Relaxed structures from a DFT study of the reaction B-O + HCl → B-Cl + H-O of one molecule with one B-O bond in borophosphosilicate glass with three B and two P to 14 Si (modelled as Si28B6P4O75)

They can include metastable forms, forms that only their symmetry keeps from distorting, and reference structures, such as a clean host or a free molecule. Many lattices were held, and may come from another functional. Learned potentials proposed many of the starting structures, and made any amorphous part.

A cell of the film with the gas or its products, at a minimum along the reaction's path (6 B, 1 Cl, 1 H, 75 O, 4 P and 28 Si atoms), relaxed in r2SCAN+rVV10:
115
Lattice="11.6022 -0.2262 0.2442 -0.2275 11.764 -0.137 0.246 -0.1383 11.7051" pbc="T T T"
O 1.52 8.863 0.016
Si 5.821 8.589 0.112
O 10.783 0.457 0.342
O 8.413 1.555 0.331
O 4.813 9.823 0.339
O 5.178 7.169 0.568
O 9.855 3.665 0.679
O 8.335 10.815 0.722
O 2.578 3.399 0.799
Si 10.285 5.198 0.923
O 7.172 8.778 0.976
Si 9.337 0.455 1.062
O 0.208 5.513 1.219
O 4.786 0.627 1.302
Si 4.227 10.83 1.446
P 1.941 9.163 1.475
B 7.934 9.776 1.504
O 2.586 10.596 1.468
O 4.444 4.857 1.689
O 6.961 5.663 1.738
Si 5.411 6.161 1.824
P 3.083 4.127 1.949
O 9.327 5.919 1.989
O 2.809 8.139 2.057
O 0.565 9.314 2.212
B 0.958 5.884 2.297
B 8.047 6.24 2.339
O 9.534 0.812 2.641
O 2.162 5.255 2.565
O 8.316 9.735 2.808
O 4.968 10.473 2.826
O 3.353 3.216 3.196
O 0.525 6.822 3.191
O 5.14 6.833 3.246
O 7.874 7.198 3.291
Si 0.133 8.359 3.5
O 10.169 8.262 3.95
Si 8.599 8.534 3.851
P 9.102 0.718 4.14
O 7.538 0.859 4.073
Si 4.568 10.296 4.377
Cl 7.512 4.262 4.532
O 2.973 10.479 4.452
O 5.324 2.175 4.563
O 9.542 2.105 4.734
Si 3.832 2.767 4.684
Si 4.967 7.245 4.779
O 0.864 8.944 4.787
O 9.402 11.356 4.762
O 4.975 8.85 4.925
Si 6.332 1.067 5.164
O 0.383 1.946 5.214
O 5.342 11.423 5.24
O 2.928 1.576 5.289
O 3.564 6.63 5.287
O 7.933 8.765 5.305
H 8.285 4.848 5.377
O 1.342 5.045 5.472
Si 1.825 10.007 5.49
O 3.751 4.049 5.666
O 6.207 6.768 5.73
B 0.04 5.257 5.791
Si 10.618 2.425 5.912
O 10.708 4.05 5.942
Si 1.55 1.207 6.049
Si 2.856 5.368 5.981
O 1.109 11.374 5.979
Si 7.457 7.614 6.33
O 11.255 6.29 6.457
O 6.943 1.557 6.573
O 8.76 6.59 6.579
O 2.53 9.202 6.692
P 10.126 7.047 7.247
O 10.347 8.481 7.291
O 10.185 1.94 7.378
O 1.478 1.837 7.534
O 2.769 5.669 7.553
O 7.045 8.197 7.764
Si 6.905 1.315 8.168
Si 3.107 9.386 8.169
O 4.551 8.715 8.324
O 5.768 0.231 8.528
O 3.15 10.973 8.469
O 8.309 0.732 8.695
O 10.094 6.34 8.656
Si 9.796 1.34 8.821
Si 5.867 7.938 8.83
O 3.674 1.813 8.892
O 6.572 2.702 8.938
Si 2.109 2.232 8.969
O 5.588 6.354 9.011
Si 2.278 5.366 9.059
Si 4.315 0.361 9.202
O 1.982 3.799 9.209
O 2.082 8.705 9.198
O 10.775 0.181 9.375
O 0.898 6.109 9.377
B 4.805 5.584 9.826
O 9.83 2.546 9.92
O 3.471 5.872 10.016
Si 11.07 6.51 9.965
O 1.338 1.463 10.158
O 6.393 8.474 10.249
Si 1.028 9.132 10.325
O 0.696 10.682 10.315
Si 6.322 3.249 10.45
O 5.319 4.487 10.424
O 11.276 8.053 10.392
Si 11.802 0.119 10.634
O 4.392 0.205 10.805
O 7.754 3.682 11.072
O 10.364 5.764 11.185
Si 9.089 2.82 11.344
O 5.694 2.12 11.415
B 5.027 0.992 11.732

A cell of the film with the gas or its products, at a minimum along the reaction's path (6 B, 1 Cl, 1 H, 75 O, 4 P and 28 Si atoms), relaxed in r2SCAN+rVV10:
115
Lattice="11.6022 -0.2262 0.2442 -0.2275 11.764 -0.137 0.246 -0.1383 11.7051" pbc="T T T"
O 1.556 8.866 0.01
Si 5.825 8.586 0.11
O 10.777 0.472 0.341
O 8.401 1.562 0.317
O 4.818 9.825 0.33
O 9.869 3.652 0.648
O 5.186 7.169 0.58
O 8.333 10.824 0.72
O 2.565 3.349 0.848
Si 10.272 5.184 0.947
Si 9.327 0.466 1.049
O 7.178 8.787 0.967
O 0.202 5.496 1.221
O 4.803 0.63 1.29
Si 4.236 10.836 1.435
P 1.956 9.174 1.473
B 7.931 9.785 1.502
O 2.595 10.61 1.463
O 4.435 4.849 1.647
O 6.959 5.636 1.741
Si 5.411 6.141 1.82
P 3.085 4.123 1.962
O 9.32 5.832 2.064
O 2.825 8.16 2.071
O 0.572 9.322 2.196
B 0.959 5.884 2.29
B 8.039 6.209 2.356
O 9.513 0.832 2.633
O 2.167 5.266 2.553
O 8.306 9.752 2.81
O 4.972 10.479 2.819
O 3.383 3.264 3.238
O 0.527 6.831 3.173
O 5.128 6.779 3.256
O 7.857 7.218 3.25
Si 0.132 8.365 3.482
Si 8.593 8.533 3.836
O 10.165 8.268 3.917
P 9.078 0.734 4.125
O 7.517 0.889 4.065
H 8.354 3.48 4.43
Si 4.566 10.284 4.366
O 2.972 10.478 4.449
O 5.308 2.176 4.627
O 9.513 2.147 4.715
Si 3.823 2.786 4.727
Cl 7.52 4.428 4.7
Si 4.969 7.229 4.78
O 0.857 8.947 4.774
O 9.392 11.4 4.773
O 4.974 8.834 4.9
Si 6.318 1.054 5.181
O 0.343 1.913 5.196
O 5.348 11.4 5.237
O 2.897 1.588 5.285
O 3.57 6.623 5.311
O 7.94 8.758 5.294
O 1.331 5.052 5.451
Si 1.821 10.003 5.483
O 3.725 4.048 5.737
O 6.223 6.759 5.717
B 0.033 5.254 5.809
Si 10.603 2.418 5.923
Si 1.523 1.202 6.041
O 10.717 4.03 5.98
Si 2.829 5.38 6.004
O 1.103 11.367 5.975
Si 7.467 7.612 6.333
O 11.256 6.279 6.492
O 6.971 1.519 6.578
O 8.777 6.64 6.637
O 2.529 9.199 6.684
P 10.145 7.063 7.287
O 10.422 8.488 7.339
O 10.143 1.886 7.359
O 1.44 1.844 7.521
O 2.678 5.723 7.565
O 7.007 8.228 7.741
Si 6.899 1.289 8.175
Si 3.081 9.385 8.169
O 4.524 8.722 8.35
O 5.742 0.22 8.516
O 3.119 10.972 8.477
O 8.291 0.696 8.724
O 10.107 6.353 8.698
Si 9.781 1.306 8.818
Si 5.851 7.943 8.821
O 3.65 1.809 8.865
Si 2.089 2.238 8.95
O 6.568 2.682 8.929
O 5.571 6.354 8.975
Si 2.249 5.379 9.082
Si 4.292 0.362 9.195
O 1.974 3.805 9.189
O 2.039 8.703 9.181
O 10.771 0.158 9.377
O 0.881 6.1 9.492
B 4.802 5.583 9.8
O 9.828 2.528 9.898
O 3.471 5.867 10.01
Si 11.051 6.527 10.024
O 1.322 1.474 10.146
O 6.392 8.453 10.245
Si 1.025 9.139 10.339
O 0.706 10.693 10.343
Si 6.324 3.25 10.433
O 5.327 4.49 10.396
O 11.263 8.071 10.444
Si 11.8 0.121 10.636
O 4.379 0.224 10.799
O 7.76 3.687 11.047
O 10.311 5.81 11.245
Si 9.089 2.819 11.318
O 5.694 2.132 11.409
B 5.027 1.003 11.723

A cell of the film with the gas or its products, at a minimum along the reaction's path (6 B, 1 Cl, 1 H, 75 O, 4 P and 28 Si atoms), relaxed in r2SCAN+rVV10:
115
Lattice="11.6022 -0.2262 0.2442 -0.2275 11.764 -0.137 0.246 -0.1383 11.7051" pbc="T T T"
Si 5.912 8.512 0.091
O 1.6 8.888 0.167
O 4.971 9.809 0.308
O 10.646 0.544 0.475
O 8.226 1.569 0.499
O 5.215 7.132 0.59
O 2.611 3.332 0.657
O 9.751 3.602 0.755
Si 10.279 5.119 0.83
O 8.232 10.844 0.803
O 7.282 8.681 0.939
O 0.219 5.403 1.068
Si 9.203 0.494 1.201
O 5.004 0.639 1.221
O 2.748 10.728 1.414
Si 4.403 10.858 1.39
B 7.971 9.714 1.509
O 4.509 4.737 1.579
P 2.103 9.31 1.575
O 7.015 5.585 1.73
P 3.107 4.069 1.806
Si 5.455 6.054 1.779
O 9.358 6.05 1.757
B 1.017 5.888 2.058
B 8.103 6.24 2.244
O 3.023 8.342 2.17
O 2.227 5.269 2.345
O 0.773 9.553 2.391
O 9.458 0.847 2.776
O 0.678 6.989 2.773
O 8.415 9.636 2.785
O 5.06 10.505 2.816
O 3.288 3.164 3.078
O 5.142 6.654 3.219
O 7.961 7.098 3.29
Si 0.238 8.376 3.427
Si 8.677 8.448 3.843
O 10.276 8.258 3.941
O 7.402 0.944 4.072
Cl 10.367 4.913 4.212
P 8.949 0.746 4.251
Si 4.617 10.203 4.335
O 3.01 10.273 4.436
O 5.18 2.142 4.604
Si 3.666 2.683 4.588
Si 4.985 7.135 4.727
O 5.064 8.747 4.832
O 9.392 2.098 4.949
O 0.956 8.644 4.868
O 9.141 11.337 4.865
O 2.74 1.47 5.115
O 1.242 5.244 5.089
Si 6.208 1.044 5.186
O 0.15 1.507 5.197
O 3.562 6.577 5.248
O 7.939 8.697 5.252
O 5.286 11.361 5.252
B 11.58 4.547 5.457
Si 1.911 9.797 5.514
O 3.506 3.957 5.564
O 6.234 6.64 5.653
Si 2.7 5.34 5.811
O 1.131 11.134 5.938
Si 1.454 0.973 5.97
H 0.139 7.503 5.987
Si 10.565 2.144 6.103
Si 7.364 7.613 6.305
O 11.175 3.631 6.375
O 6.852 1.541 6.577
O 11.167 6.626 6.697
O 8.674 6.719 6.765
O 2.601 9.111 6.798
O 1.407 1.621 7.444
O 2.506 5.58 7.374
P 9.961 7.347 7.42
O 10.066 8.8 7.429
O 10.076 1.613 7.522
O 6.741 8.307 7.615
Si 6.748 1.33 8.173
Si 2.986 9.49 8.315
O 5.503 0.356 8.47
O 2.899 11.094 8.512
O 4.459 8.99 8.68
O 8.06 0.631 8.798
O 5.235 6.467 8.815
O 9.936 6.652 8.818
Si 5.727 8.006 8.825
Si 1.835 2.186 8.896
O 6.514 2.765 8.887
Si 2.039 5.264 8.876
Si 9.591 1.113 8.966
O 3.435 1.926 9
O 1.52 3.748 8.996
Si 4.1 0.471 9.237
O 0.827 6.232 9.248
O 1.906 8.811 9.289
O 10.497 -0.078 9.582
B 4.651 5.56 9.659
O 3.297 5.543 9.842
O 9.691 2.351 10.023
Si 11.025 6.54 10.016
O 1.061 1.418 10.082
O 6.476 8.288 10.224
O 5.417 4.666 10.326
Si 6.28 3.333 10.393
Si 0.971 9.138 10.547
O 0.559 10.67 10.612
O 11.268 7.968 10.741
Si 11.605 0.061 10.766
O 4.303 0.254 10.825
O 10.369 5.512 11.029
O 7.705 3.688 11.069
O 5.583 2.213 11.316
Si 8.972 2.763 11.423
B 5.034 1.04 11.684

A cell of the film after the reaction (6 B, 1 Cl, 1 H, 75 O, 4 P and 28 Si atoms), relaxed in r2SCAN+rVV10:
115
Lattice="11.6022 -0.2262 0.2442 -0.2275 11.764 -0.137 0.246 -0.1383 11.7051" pbc="T T T"
Si 5.924 8.502 0.084
O 1.612 8.89 0.152
O 4.985 9.801 0.299
O 10.648 0.554 0.465
O 8.218 1.551 0.472
O 5.225 7.125 0.587
O 2.61 3.323 0.681
O 9.735 3.583 0.765
Si 10.27 5.097 0.848
O 8.254 10.831 0.791
O 7.295 8.672 0.93
O 0.21 5.365 1.087
Si 9.204 0.491 1.186
O 5.016 0.629 1.212
O 2.761 10.722 1.407
Si 4.416 10.847 1.382
B 7.978 9.709 1.503
O 4.511 4.736 1.584
P 2.11 9.306 1.564
O 7.016 5.579 1.742
P 3.107 4.075 1.82
O 9.359 6.032 1.78
Si 5.458 6.052 1.782
B 1.013 5.883 2.055
O 3.024 8.333 2.16
O 2.233 5.286 2.341
B 8.103 6.235 2.258
O 0.78 9.554 2.379
O 0.662 6.993 2.75
O 9.444 0.858 2.76
O 8.398 9.642 2.788
O 5.071 10.493 2.808
O 3.283 3.192 3.108
O 5.143 6.661 3.218
O 7.962 7.105 3.293
Si 0.24 8.379 3.415
Si 8.677 8.455 3.843
O 10.279 8.279 3.931
O 7.389 0.993 4.058
P 8.933 0.773 4.235
Cl 10.348 4.955 4.247
Si 4.627 10.202 4.329
O 3.019 10.268 4.429
O 5.168 2.164 4.633
Si 3.651 2.695 4.614
Si 4.995 7.138 4.728
O 5.075 8.75 4.836
O 9.401 2.121 4.927
O 0.965 8.636 4.854
O 9.103 11.361 4.859
O 2.731 1.467 5.119
O 1.238 5.28 5.084
Si 6.205 1.06 5.185
O 0.139 1.485 5.194
O 5.292 11.371 5.235
O 3.576 6.575 5.253
O 7.952 8.701 5.258
B 11.584 4.563 5.457
Si 1.92 9.787 5.504
O 3.472 3.955 5.604
O 6.248 6.641 5.649
Si 2.691 5.358 5.821
O 1.133 11.12 5.929
Si 1.446 0.959 5.969
H 0.129 7.525 5.998
Si 10.568 2.146 6.089
Si 7.369 7.62 6.31
O 11.206 3.623 6.359
O 6.86 1.534 6.578
O 11.171 6.65 6.726
O 8.674 6.731 6.788
O 2.609 9.102 6.789
O 1.394 1.601 7.445
O 2.479 5.624 7.378
O 10.061 1.632 7.509
P 9.958 7.356 7.452
O 10.054 8.809 7.482
O 6.725 8.32 7.607
Si 6.753 1.318 8.173
Si 2.977 9.478 8.311
O 5.513 0.336 8.466
O 2.9 11.084 8.508
O 4.443 8.972 8.699
O 8.069 0.625 8.799
O 5.24 6.458 8.801
O 9.935 6.64 8.84
Si 5.722 8 8.821
Si 1.845 2.177 8.885
O 6.51 2.749 8.888
Si 2.037 5.265 8.879
Si 9.596 1.123 8.956
O 3.445 1.914 8.975
O 1.537 3.742 8.972
Si 4.106 0.459 9.228
O 0.824 6.214 9.289
O 1.878 8.807 9.27
O 10.515 -0.061 9.566
B 4.655 5.555 9.649
O 3.302 5.537 9.836
O 9.694 2.36 10.015
Si 11.019 6.53 10.042
O 1.082 1.417 10.084
O 6.482 8.274 10.216
O 5.422 4.663 10.318
Si 6.277 3.326 10.391
Si 0.963 9.136 10.543
O 0.551 10.667 10.61
Si 11.614 0.067 10.759
O 4.304 0.251 10.818
O 11.263 7.961 10.761
O 7.701 3.683 11.067
O 10.358 5.503 11.053
O 5.575 2.214 11.318
Si 8.967 2.755 11.415
B 5.036 1.034 11.679

A cell of the film with the gas or its products, at a minimum along the reaction's path (6 B, 1 Cl, 1 H, 75 O, 4 P and 28 Si atoms), relaxed in r2SCAN+rVV10:
115
Lattice="11.586 -0.1033 0.2494 -0.1051 11.793 0.2544 0.2481 0.2535 11.7058" pbc="T T T"
O 8.437 1.17 0.426
Si 7.349 2.376 0.404
O -0.002 9.625 0.547
Si 1.796 6.896 0.775
O 2.163 8.504 0.798
O 5.94 1.801 0.99
O 0.213 6.721 0.97
O 1.947 10.97 1.028
B 5.93 7.741 1.245
O 9.538 8.016 1.171
Si 5.438 10.378 1.186
O 7.845 3.603 1.305
O 7.035 10.686 1.258
O 5.19 8.842 1.608
O 0.086 0.801 1.695
O 9.531 5.463 1.918
O 2.657 6.157 1.924
Si 10.357 6.818 1.902
O 6.148 6.805 2.204
O 10.153 2.833 2.256
Si 9.027 3.993 2.331
O 4.775 11.401 2.257
Si 1.324 11.78 2.307
Si 5.529 1.064 2.367
O 2.53 1.065 2.455
O 9.303 0.306 2.91
Si 10.525 1.382 2.852
O 4.516 1.976 3.241
O 6.802 0.943 3.327
B 3.189 1.734 3.418
O 10.67 7.332 3.444
Si 2.748 6.196 3.536
O 1.008 10.729 3.484
O 8.413 4.013 3.823
Si 5.771 6.992 3.784
Si 8.08 0.233 3.967
O 4.164 6.811 3.972
O 1.448 7.114 3.994
O 2.565 4.77 4.235
O 10.966 1.581 4.423
O 11.343 5.069 4.376
O 6.159 8.434 4.357
O 2.58 2.189 4.546
O 6.674 5.886 4.508
P 11.533 6.511 4.469
O 7.647 10.51 4.632
B 1.396 10.415 4.75
Si 7.628 4.714 5.036
O 2.648 10.736 5.181
O 8.518 1.08 5.278
Si 2.821 3.598 5.298
Si 6.508 9.632 5.361
O 0.472 9.786 5.535
O 5.206 10.558 5.639
Si 9.99 1.567 5.721
O 6.718 3.592 5.751
O 4.355 3.842 5.81
O 11.175 7.164 5.825
O 8.707 5.239 6.144
B 5.515 3.167 6.184
H 4.679 5.529 6.416
Si 0.326 8.453 6.42
Si 3.762 10.661 6.359
O 9.945 2.961 6.493
O 1.808 3.58 6.559
O 10.548 0.446 6.777
O 7.081 9.064 6.76
Cl 5.089 6.661 6.92
O 1.775 7.934 6.865
O 3.744 0.193 7.002
O 5.466 2.103 7.009
Si 9.41 4.274 7.252
O 3.579 9.404 7.343
B 2.769 8.385 7.703
O 0.905 1.313 7.776
Si 4.378 1.346 7.933
Si 1.703 2.73 7.936
O 10.924 8.595 7.892
O 10.733 4.929 7.969
P 11.038 0.657 8.254
Si 7.289 9.307 8.337
O 3.178 2.318 8.425
O 8.304 3.959 8.367
O 8.763 9.928 8.604
O 0.98 6.051 8.931
O 2.949 7.784 8.902
O 6.134 10.303 8.874
O 0.84 3.617 8.981
O 5.753 4.385 9.007
Si 10.295 9.595 8.964
O 11.166 10.98 8.979
O 10.189 1.462 9.119
O 3.492 5.172 9.094
O 7.187 7.909 9.123
O 5.16 0.808 9.222
P 11.512 4.794 9.331
B 4.828 5.317 9.388
Si 2.472 6.378 9.508
Si 7.301 4.275 9.569
O 5.188 6.428 10.126
Si 5.936 11.393 10.053
O 7.651 5.673 10.331
Si 6.705 6.984 10.347
O 10.446 8.865 10.395
O 2.003 10.186 10.413
O 10.695 4.829 10.53
O 7.431 11.815 10.516
O 7.314 3.064 10.604
O 2.44 6.474 11.101
O 5.17 10.831 11.371
O 6.702 7.867 11.695
P 1.748 10.027 11.833
O 9.575 10.816 11.843
Si 10.362 9.428 11.901
Si 8.253 11.714 11.908

A cell of the film after the reaction (6 B, 1 Cl, 1 H, 75 O, 4 P and 28 Si atoms), relaxed in r2SCAN+rVV10:
115
Lattice="11.586 -0.1033 0.2494 -0.1051 11.793 0.2544 0.2481 0.2535 11.7058" pbc="T T T"
O 8.632 1.043 0.397
Si 7.615 2.302 0.447
O -0.079 9.43 0.377
Si 1.837 6.869 0.761
O 1.738 10.941 0.819
O 6.145 1.764 0.896
O 2.121 8.494 0.865
O 0.277 6.583 0.983
O 9.546 7.786 1.113
B 5.919 7.917 1.211
Si 5.356 10.493 1.201
O 6.954 10.775 1.319
O 8.07 3.433 1.468
O 5.125 8.955 1.64
O 2.31 1.299 1.789
O 2.737 6.113 1.869
Si 10.44 6.708 1.935
O 9.659 5.338 2.07
O 6.173 6.9 2.061
O 11.44 0.304 2.226
Si 5.418 1.24 2.244
O 4.656 11.558 2.198
Si 1.3 11.771 2.156
O 10.408 2.744 2.43
Si 9.231 3.858 2.496
O 4.255 2.275 2.66
B 2.933 1.956 2.8
O 8.971 0.539 3
Si 10.429 1.25 3.055
O 10.79 7.319 3.434
O 1.642 10.867 3.435
O 6.45 1.136 3.477
Si 2.855 6.16 3.494
Si 5.867 6.943 3.668
O 2.258 2.248 3.944
O 4.266 6.81 3.885
O 8.574 3.821 3.963
O 1.572 7.095 3.973
Si 7.76 0.414 4.063
O 2.699 4.758 4.227
O 6.816 5.791 4.233
P 0.07 6.646 4.252
O 6.321 8.331 4.321
O 11.431 5.102 4.504
O 7.388 10.652 4.617
O 10.773 1.359 4.654
B 1.518 10.622 4.764
Si 2.775 3.36 5.016
Si 7.637 4.643 4.991
O 0.467 9.869 5.217
Si 6.379 9.599 5.288
O 8.243 1.131 5.437
O 4.925 10.294 5.425
O 4.283 3.036 5.456
O 6.617 3.591 5.637
O 2.446 11.112 5.632
O 11.325 7.272 5.825
Si 9.74 1.522 5.897
O 8.672 5.275 6.096
B 5.33 3.632 6.174
O 1.788 3.26 6.306
Si 0.343 8.695 6.322
Si 3.801 10.828 6.446
O 9.819 2.957 6.602
Cl 4.882 5.458 6.661
O 6.911 9.141 6.74
O 4.378 0.435 6.842
O 10.164 0.424 7.038
O 1.764 8.344 6.958
Si 9.417 4.387 7.225
O 5.399 2.837 7.527
O 3.585 9.72 7.603
O 0.724 1.224 7.715
O 10.843 8.897 7.695
Si 1.615 2.592 7.76
O 10.81 5.037 7.809
B 2.834 8.6 7.773
Si 4.463 1.535 7.998
H 5.65 3.456 8.313
Si 7.152 9.356 8.308
P 10.864 0.695 8.417
O 3.024 2.134 8.39
O 8.366 4.261 8.433
O 8.629 9.949 8.579
O 0.848 3.621 8.744
O 1.173 6.032 8.732
O 3.213 7.671 8.689
Si 10.16 9.634 8.929
O 6.049 10.381 8.894
P 11.625 4.852 9.144
O 7.058 7.933 9.059
O 10.952 11.039 9.22
O 5.24 0.974 9.282
O 10.194 1.616 9.32
O 3.63 5.107 9.328
O 5.921 4.401 9.388
Si 2.607 6.383 9.433
B 4.928 5.326 9.67
Si 7.555 4.458 9.784
Si 5.922 11.467 10.081
O 5.254 6.477 10.333
O 10.29 8.72 10.263
O 1.998 9.917 10.319
O 10.838 4.94 10.364
Si 6.74 7.143 10.418
O 7.769 5.889 10.515
O 7.434 11.807 10.546
O 7.75 3.182 10.693
O 2.428 6.639 10.997
O 5.111 10.928 11.375
O 6.724 8.177 11.655
P 1.673 9.894 11.737
Si 10.271 9.207 11.806
O 9.436 10.564 11.861
Si 8.25 11.628 11.938

A cell of the film after the gas was taken out (6 B, 75 O, 4 P and 28 Si atoms), relaxed in r2SCAN+rVV10:
113
Lattice="11.586 -0.1033 0.2494 -0.1051 11.793 0.2544 0.2481 0.2535 11.7058" pbc="T T T"
Si 7.293 2.31 0.445
O -0.028 9.621 0.446
O 8.384 1.101 0.465
Si 1.859 6.948 0.747
O 2.144 8.573 0.834
O 0.281 6.674 0.899
O 1.876 11.053 0.863
O 5.894 1.704 1.032
O 9.569 7.92 1.045
Si 5.414 10.256 1.218
O 7.01 10.576 1.269
O 7.774 3.542 1.353
B 5.95 7.61 1.376
O 5.176 8.717 1.635
O 0.085 0.888 1.682
O 9.586 5.372 1.805
Si 10.397 6.737 1.788
Si 1.452 0.069 1.93
O 2.72 6.233 1.919
O 2.594 1.134 2.269
O 4.758 11.273 2.299
Si 5.529 0.929 2.407
O 10.015 2.802 2.43
Si 8.942 4.008 2.367
O 6.16 6.746 2.411
Si 10.521 1.353 2.913
O 9.365 0.202 2.963
O 6.843 0.784 3.302
B 3.188 1.71 3.343
O 4.545 1.81 3.341
O 10.657 7.275 3.329
O 1.109 10.796 3.369
Si 2.728 6.226 3.543
O 8.271 4.285 3.805
Si 8.13 0.17 4.011
Si 5.701 7.031 3.957
O 1.404 7.118 3.964
O 4.087 6.888 4.094
O 2.557 4.779 4.192
O 2.489 2.211 4.392
P 11.483 6.551 4.446
O 6.079 8.516 4.426
O 11.011 1.519 4.473
O 11.282 5.109 4.5
B 1.512 10.526 4.64
O 7.754 10.47 4.803
O 6.513 5.993 4.871
Si 7.547 4.787 5.148
O 2.763 10.886 5.051
O 8.529 1.143 5.249
Si 2.816 3.567 5.22
Si 6.525 9.655 5.46
O 0.61 9.91 5.458
Si 10.001 1.586 5.743
O 4.352 3.696 5.698
O 11.096 7.355 5.712
O 5.302 10.695 5.696
O 6.722 3.559 5.787
B 5.501 3.116 6.176
O 8.673 5.251 6.236
Si 0.297 8.597 6.324
Si 3.8 10.722 6.294
O 9.993 3.004 6.472
O 1.82 3.543 6.498
O 10.47 0.476 6.851
O 1.66 7.964 6.876
O 6.99 8.974 6.851
O 3.706 0.166 7.042
O 5.468 2.08 7.058
O 3.582 9.347 7.093
Si 9.449 4.281 7.285
B 2.772 8.372 7.564
O 10.849 8.825 7.732
O 0.879 1.342 7.775
Si 1.712 2.745 7.901
Si 4.36 1.329 7.957
O 10.771 4.983 7.973
P 11.004 0.739 8.306
O 3.169 2.321 8.425
O 8.399 3.885 8.433
Si 7.247 9.294 8.41
O 8.69 10.013 8.601
O 3.119 7.727 8.7
O 0.888 3.665 8.948
O 5.839 4.404 8.947
O 1.062 6.092 8.925
Si 10.235 9.69 8.916
O 6.05 10.25 8.925
O 3.573 5.179 9.064
O 11.088 11.075 9.082
O 10.201 1.602 9.159
O 5.086 0.763 9.272
P 11.576 4.847 9.323
O 7.276 7.943 9.282
B 4.906 5.309 9.365
Si 2.574 6.414 9.452
Si 7.353 4.225 9.589
O 5.267 6.413 10.107
Si 5.858 11.345 10.101
O 10.42 8.855 10.287
O 2.017 10.075 10.336
O 7.72 5.617 10.353
Si 6.781 6.928 10.427
O 10.781 4.89 10.536
O 7.257 3.032 10.648
O 7.352 11.783 10.554
O 2.572 6.626 11.041
O 5.117 10.743 11.416
Si 10.345 9.378 11.81
P 1.727 10.031 11.759
O 9.518 10.747 11.804
O 6.758 7.664 11.855
Si 8.201 11.647 11.928
